Relaxed structures: P42/nmc ZrO2(001) on Cmcm DyCl3(001)

7 cells of ZrO2(001) on 4 of DyCl3(001), with [210] along [310]; the film is strained by +3.1% and −4.5% in the plane and +1.1% along its normal. The learned potential PET-MAD placed the film on the substrate, for up to three pairs of terminations. DFT then relaxed up to 6 Å on each side of the interface, with the rest of the substrate held and the rest of the film rigid, and the same atoms of each slab alone.

The interface (60 Cl, 20 Dy, 98 O and 49 Zr atoms), relaxed in r2SCAN+rVV10:
227
Lattice="5.6654 5.8993 0 -9.4423 5.8993 0 0 0 53.76" pbc="T T F"
Cl -5.668 3.868 7.075
Cl -1.891 3.868 7.075
Cl 1.886 3.868 7.075
Cl -3.779 9.767 7.075
Cl -7.555 6.902 8.614
Cl -3.779 6.902 8.614
Cl -0.002 6.902 8.614
Cl 3.775 6.902 8.614
Dy -3.781 2.907 8.749
Dy -0.004 2.907 8.749
Dy -5.669 8.806 8.749
Dy -1.892 8.806 8.749
Cl -5.667 4.179 10.291
Cl -1.89 4.179 10.291
Cl 1.887 4.179 10.291
Cl -3.779 10.078 10.291
Cl 0.001 1.736 11.407
Cl -5.664 7.636 11.407
Cl -1.887 7.636 11.407
Cl 1.89 7.636 11.407
Dy -1.889 3.03 12.975
Dy 1.889 3.03 12.975
Cl -7.554 4.886 12.975
Cl -3.777 4.886 12.975
Cl 0 4.886 12.975
Cl 3.777 4.886 12.975
Dy -3.777 8.929 12.975
Dy 0 8.929 12.975
Cl 0 1.742 14.527
Cl -5.665 7.641 14.527
Cl -1.889 7.641 14.527
Cl 1.889 7.641 14.527
Cl -5.665 4.157 15.654
Cl -1.889 4.157 15.654
Cl 1.889 4.157 15.654
Cl -3.777 10.056 15.654
Dy -3.777 2.869 17.206
Dy 0 2.869 17.206
Cl -7.554 6.913 17.206
Cl -3.777 6.913 17.206
Cl 0 6.913 17.206
Cl 3.777 6.913 17.206
Dy -5.665 8.768 17.206
Dy -1.889 8.768 17.206
Cl -5.665 4.157 18.758
Cl -1.889 4.157 18.758
Cl 1.889 4.157 18.758
Cl -3.777 10.056 18.758
Cl 0 1.742 19.886
Cl -5.665 7.641 19.886
Cl -1.889 7.641 19.886
Cl 1.889 7.641 19.886
Dy -1.889 3.03 21.438
Dy 1.889 3.03 21.438
Cl -7.554 4.886 21.438
Cl -3.777 4.886 21.438
Cl 0 4.886 21.438
Cl 3.777 4.886 21.438
Dy -3.777 8.929 21.438
Dy 0 8.929 21.438
Cl 1.84 7.684 22.938
Cl -5.698 7.811 23.037
Cl -1.963 7.768 23.02
Cl 0.144 1.799 23.067
Cl -1.962 4.386 23.992
Cl 1.904 4.461 24.458
Cl -3.761 10.316 24.502
Cl -5.642 3.957 24.588
Cl -1.904 1.206 25.367
Dy -0.223 3.196 25.368
Dy -2.035 9.454 26.395
Dy 3.794 4.436 26.532
Dy -4.099 2.72 26.565
Cl -0.702 7.204 26.604
Cl -4.317 8.072 26.846
Cl -1.96 4.111 27.208
Cl 1.518 3.058 27.376
Cl -8.98 5.725 27.384
Cl -5.539 4.893 27.454
Cl 2.27 6.28 27.731
O -2.106 9.289 28.719
O -4.334 2.716 28.819
O 3.9 4.282 28.802
O -0.927 1.874 28.93
O -0.017 5.295 29.034
O -3.219 6.074 28.954
O -6.706 6.907 29.013
Zr -7.309 5.172 29.75
Zr 4.298 6.091 29.834
Zr -0.346 3.536 29.863
Zr -3.826 4.428 29.872
Zr 0.774 6.873 29.905
Zr -2.732 7.715 29.878
Zr -6.25 8.57 29.909
O -9.03 5.665 30.714
O 1.435 3.171 30.797
O -2.086 3.948 30.832
O -5.59 4.825 30.793
O 2.542 6.475 30.824
O -0.979 7.367 30.831
O -4.46 8.19 30.816
O -0.845 1.831 31.527
O 3.766 4.396 31.492
O -3.274 6.062 31.541
O 1.306 8.603 31.493
O -2.183 9.48 31.453
O 0.264 5.288 31.575
O -6.744 7.01 31.571
Zr 0.92 1.466 32.495
Zr -2.6 2.301 32.486
Zr 2.025 4.829 32.502
Zr -1.505 5.667 32.516
Zr -5.02 6.518 32.514
Zr -0.447 9.041 32.476
Zr -3.926 9.874 32.47
O 1.461 3.144 33.519
O -2.042 3.973 33.521
O -5.557 4.82 33.506
O -9.052 5.663 33.482
O 2.543 6.514 33.523
O -0.976 7.362 33.518
O -4.458 8.204 33.517
O -0.815 1.869 34.124
O -4.335 2.72 34.111
O 3.755 4.405 34.109
O 0.236 5.251 34.137
O -3.255 6.088 34.129
O -6.755 6.93 34.138
O -2.179 9.463 34.1
Zr -0.288 3.561 35.148
Zr -3.795 4.404 35.148
Zr -7.302 5.247 35.148
Zr 4.299 6.089 35.148
Zr 0.792 6.932 35.148
Zr -2.716 7.775 35.148
Zr -6.223 8.617 35.148
O 1.466 3.141 36.166
O -2.041 3.984 36.166
O -5.548 4.827 36.166
O -9.055 5.669 36.166
O 2.545 6.512 36.166
O -0.962 7.355 36.166
O -4.469 8.198 36.166
O -0.827 1.877 36.741
O -4.334 2.72 36.741
O 3.76 4.406 36.741
O 0.253 5.248 36.741
O -3.254 6.091 36.741
O -6.762 6.934 36.741
O -2.175 9.462 36.741
Zr 0.925 1.453 37.761
Zr -2.582 2.296 37.761
Zr 2.005 4.824 37.761
Zr -1.503 5.667 37.761
Zr -5.01 6.51 37.761
Zr -0.423 9.038 37.761
Zr -3.931 9.881 37.761
O 1.465 3.14 38.804
O -2.042 3.983 38.804
O -5.55 4.826 38.804
O -9.057 5.668 38.804
O 2.544 6.511 38.804
O -0.963 7.354 38.804
O -4.47 8.197 38.804
O -0.83 1.876 39.362
O -4.337 2.719 39.362
O 3.757 4.404 39.362
O 0.25 5.247 39.362
O -3.257 6.09 39.362
O -6.765 6.933 39.362
O -2.178 9.461 39.362
Zr -0.288 3.561 40.404
Zr -3.795 4.404 40.404
Zr -7.302 5.247 40.404
Zr 4.299 6.089 40.404
Zr 0.792 6.932 40.404
Zr -2.716 7.775 40.404
Zr -6.223 8.617 40.404
O 1.466 3.142 41.396
O -2.041 3.985 41.396
O -5.548 4.827 41.396
O -9.055 5.67 41.396
O 2.545 6.513 41.396
O -0.962 7.356 41.396
O -4.469 8.198 41.396
O -0.828 1.875 42.038
O -4.335 2.718 42.038
O 3.758 4.404 42.038
O 0.251 5.246 42.038
O -3.256 6.089 42.038
O -6.763 6.932 42.038
O -2.177 9.46 42.038
Zr 0.92 1.444 43.027
Zr -2.588 2.286 43.027
Zr 1.999 4.814 43.027
Zr -1.508 5.657 43.027
Zr -5.016 6.5 43.027
Zr -0.429 9.028 43.027
Zr -3.937 9.871 43.027
O 1.482 3.125 44.014
O -2.025 3.968 44.014
O -5.532 4.811 44.014
O -9.039 5.653 44.014
O 2.562 6.496 44.014
O -0.946 7.339 44.014
O -4.453 8.181 44.014
O -0.802 1.863 44.759
O -4.309 2.705 44.759
O 3.784 4.391 44.759
O 0.277 5.234 44.759
O -3.23 6.077 44.759
O -6.737 6.919 44.759
O -2.151 9.448 44.759
Zr -0.261 3.548 45.715
Zr -3.768 4.391 45.715
Zr -7.275 5.234 45.715
Zr 4.325 6.076 45.715
Zr 0.818 6.919 45.715
Zr -2.689 7.762 45.715
Zr -6.196 8.604 45.715
O 1.492 3.127 46.653
O -2.015 3.97 46.653
O -5.522 4.813 46.653
O -9.03 5.656 46.653
O 2.571 6.498 46.653
O -0.936 7.341 46.653
O -4.443 8.184 46.653

The strained slab of P42/nmc ZrO2(001) alone (98 O and 49 Zr atoms), relaxed in r2SCAN+rVV10:
147
Lattice="5.6654 5.8993 0 -9.4423 5.8993 0 0 0 32" pbc="T T F"
O -0.82 1.877 7.122
O -4.328 2.72 7.122
O 3.766 4.405 7.122
O 0.259 5.248 7.122
O -3.248 6.091 7.122
O -6.756 6.934 7.122
O -2.169 9.462 7.122
Zr -0.28 3.562 8.084
Zr -3.787 4.405 8.084
Zr -7.294 5.247 8.084
Zr 4.306 6.09 8.084
Zr 0.799 6.933 8.084
Zr -2.708 7.776 8.084
Zr -6.215 8.618 8.084
O 1.474 3.143 9.012
O -2.033 3.985 9.012
O -5.54 4.828 9.012
O -9.047 5.671 9.012
O 2.553 6.513 9.012
O -0.954 7.356 9.012
O -4.461 8.199 9.012
O -0.819 1.878 9.761
O -4.326 2.721 9.761
O 3.767 4.407 9.761
O 0.26 5.249 9.761
O -3.247 6.092 9.761
O -6.754 6.935 9.761
O -2.168 9.463 9.761
Zr 0.934 1.454 10.725
Zr -2.574 2.297 10.725
Zr 2.013 4.825 10.725
Zr -1.494 5.668 10.725
Zr -5.002 6.51 10.725
Zr -0.415 9.039 10.725
Zr -3.922 9.881 10.725
O 1.472 3.14 11.74
O -2.035 3.983 11.74
O -5.542 4.825 11.74
O -9.05 5.668 11.74
O 2.551 6.511 11.74
O -0.956 7.354 11.74
O -4.463 8.196 11.74
O -0.821 1.876 12.359
O -4.329 2.719 12.359
O 3.765 4.404 12.359
O 0.258 5.247 12.359
O -3.249 6.09 12.359
O -6.757 6.932 12.359
O -2.17 9.461 12.359
Zr -0.28 3.561 13.382
Zr -3.787 4.403 13.382
Zr -7.294 5.246 13.382
Zr 4.306 6.089 13.382
Zr 0.799 6.932 13.382
Zr -2.708 7.774 13.382
Zr -6.215 8.617 13.382
O 1.474 3.141 14.4
O -2.033 3.984 14.4
O -5.54 4.826 14.4
O -9.048 5.669 14.4
O 2.553 6.512 14.4
O -0.954 7.355 14.4
O -4.461 8.197 14.4
O -0.819 1.877 14.975
O -4.326 2.72 14.975
O 3.767 4.405 14.975
O 0.26 5.248 14.975
O -3.247 6.091 14.975
O -6.754 6.934 14.975
O -2.168 9.462 14.975
Zr 0.933 1.453 15.995
Zr -2.574 2.296 15.995
Zr 2.012 4.824 15.995
Zr -1.495 5.667 15.995
Zr -5.002 6.509 15.995
Zr -0.416 9.038 15.995
Zr -3.923 9.88 15.995
O 1.472 3.14 17.038
O -2.035 3.982 17.038
O -5.542 4.825 17.038
O -9.049 5.668 17.038
O 2.551 6.511 17.038
O -0.956 7.353 17.038
O -4.463 8.196 17.038
O -0.822 1.876 17.596
O -4.329 2.719 17.596
O 3.764 4.404 17.596
O 0.257 5.247 17.596
O -3.25 6.09 17.596
O -6.757 6.932 17.596
O -2.171 9.46 17.596
Zr -0.28 3.561 18.638
Zr -3.787 4.403 18.638
Zr -7.294 5.246 18.638
Zr 4.306 6.089 18.638
Zr 0.799 6.932 18.638
Zr -2.708 7.774 18.638
Zr -6.215 8.617 18.638
O 1.474 3.141 19.63
O -2.033 3.984 19.63
O -5.541 4.827 19.63
O -9.048 5.67 19.63
O 2.553 6.512 19.63
O -0.954 7.355 19.63
O -4.461 8.198 19.63
O -0.82 1.875 20.272
O -4.327 2.718 20.272
O 3.766 4.403 20.272
O 0.259 5.246 20.272
O -3.248 6.089 20.272
O -6.755 6.931 20.272
O -2.169 9.46 20.272
Zr 0.927 1.443 21.261
Zr -2.58 2.286 21.261
Zr 2.006 4.814 21.261
Zr -1.501 5.657 21.261
Zr -5.008 6.5 21.261
Zr -0.422 9.028 21.261
Zr -3.929 9.871 21.261
O 1.49 3.125 22.248
O -2.017 3.967 22.248
O -5.524 4.81 22.248
O -9.031 5.653 22.248
O 2.569 6.496 22.248
O -0.938 7.338 22.248
O -4.445 8.181 22.248
O -0.795 1.862 22.993
O -4.302 2.705 22.993
O 3.792 4.391 22.993
O 0.285 5.233 22.993
O -3.223 6.076 22.993
O -6.73 6.919 22.993
O -2.144 9.447 22.993
Zr -0.253 3.548 23.949
Zr -3.761 4.39 23.949
Zr -7.268 5.233 23.949
Zr 4.333 6.076 23.949
Zr 0.826 6.919 23.949
Zr -2.682 7.761 23.949
Zr -6.189 8.604 23.949
O 1.499 3.127 24.887
O -2.008 3.97 24.887
O -5.515 4.813 24.887
O -9.022 5.655 24.887
O 2.579 6.498 24.887
O -0.929 7.341 24.887
O -4.436 8.184 24.887
